Relaxed crystal structures

SrPdO2 (P4/mmm), relaxed in r2SCAN:
{"group": "P4/mmm", "cell": {"a": 4.055, "c": 3.429}, "sites": [["Sr", "1d", 0.5, 0.5, 0.5], ["Pd", "1a", 0, 0, 0], ["O", "2f", 0, 0.5, 0]]}

LiSr2CuO4 (I4/mmm), relaxed in r2SCAN:
{"group": "I4/mmm", "cell": {"a": 5.549, "c": 6.829}, "sites": [["Sr", "4d", 0, 0.5, 0.25], ["Cu", "2a", 0, 0, 0], ["Li", "2b", 0, 0, 0.5], ["O", "8h", 0.2359, 0.2359, 0]]}
